Relaxed crystal structures

K2CO3 (C2/c), relaxed in r2SCAN:
{"group": "C2/c", "cell": {"a": 5.595, "b": 10.028, "c": 6.752, "beta": 100.75}, "sites": [["K", "4a", 0, 0, 0], ["K", "4e", 0, 0.3343, 0.25], ["C", "4e", 0, 0.668, 0.25], ["O", "4e", 0, 0.7968, 0.25], ["O", "8f", 0.1721, 0.396, 0.6876]]}

K3NaO2 (P42/mcm), relaxed in r2SCAN:
{"group": "P4_2/mcm", "cell": {"a": 6.173, "c": 6.164}, "sites": [["Na", "2b", 0, 0, 0.25], ["K", "2d", 0.5, 0.5, 0.25], ["K", "4e", 0, 0.5, 0.25], ["O", "4i", 0.2347, 0.2347, 0]]}

K3AgO2 (P42/mcm), relaxed in r2SCAN:
{"group": "P4_2/mcm", "cell": {"a": 5.976, "c": 6.743}, "sites": [["Ag", "2a", 0, 0, 0], ["K", "2d", 0.5, 0.5, 0.25], ["K", "4e", 0, 0.5, 0.25], ["O", "4i", 0.2489, 0.2489, 0]]}

K3NaO2 (P42/mcm), relaxed in r2SCAN:
{"group": "P4_2/mcm", "cell": {"a": 6.229, "c": 6.515}, "sites": [["Na", "2a", 0, 0, 0], ["K", "2d", 0.5, 0.5, 0.25], ["K", "4e", 0, 0.5, 0.25], ["O", "4i", 0.2524, 0.2524, 0]]}

K5AlO4 (Pmmn), no spin, relaxed in r2SCAN:
{"group": "Pmmn", "origin": 1, "cell": {"a": 8.109, "b": 7.576, "c": 6.173}, "sites": [["K", "8g", 0.3106, 0.2666, 0.265], ["K", "2b", 0, 0.5, 0.1423], ["Al", "2a", 0, 0, 0.212], ["O", "4f", 0.1872, 0, 0.0505], ["O", "4e", 0, 0.2004, 0.3722]]}

K5YO4 (I-42m), relaxed in r2SCAN:
{"group": "I-42m", "cell": {"a": 5.926, "c": 12.207}, "sites": [["Y", "2a", 0, 0, 0], ["K", "2b", 0, 0, 0.5], ["K", "4d", 0, 0.5, 0.25], ["K", "4e", 0, 0, 0.2721], ["O", "8i", 0.2001, 0.2001, 0.1179]]}

K5AlO4 (P-4m2), no spin, relaxed in r2SCAN:
{"group": "P-4m2", "cell": {"a": 7.914, "c": 6.126}, "sites": [["Al", "1a", 0, 0, 0], ["Al", "1c", 0.5, 0.5, 0.5], ["K", "4h", 0.293, 0.293, 0], ["K", "4i", 0.2089, 0.2089, 0.5], ["K", "2g", 0, 0.5, 0.8299], ["O", "4j", 0.1959, 0, 0.8474], ["O", "4k", 0.3082, 0.5, 0.6637]]}

Rb2K8O5 (I4/m), relaxed in r2SCAN:
{"group": "I4/m", "cell": {"a": 10.187, "c": 6.46}, "sites": [["Rb", "4d", 0, 0.5, 0.25], ["K", "16i", 0.1008, 0.1972, 0.2497], ["O", "2a", 0, 0, 0], ["O", "8h", 0.2074, 0.3962, 0]]}

K8Na2O5 (I4/m), no spin, relaxed in r2SCAN:
{"group": "I4/m", "cell": {"a": 9.828, "c": 6.195}, "sites": [["Na", "4d", 0, 0.5, 0.25], ["K", "16i", 0.0982, 0.206, 0.2502], ["O", "2a", 0, 0, 0], ["O", "8h", 0.1812, 0.4094, 0]]}
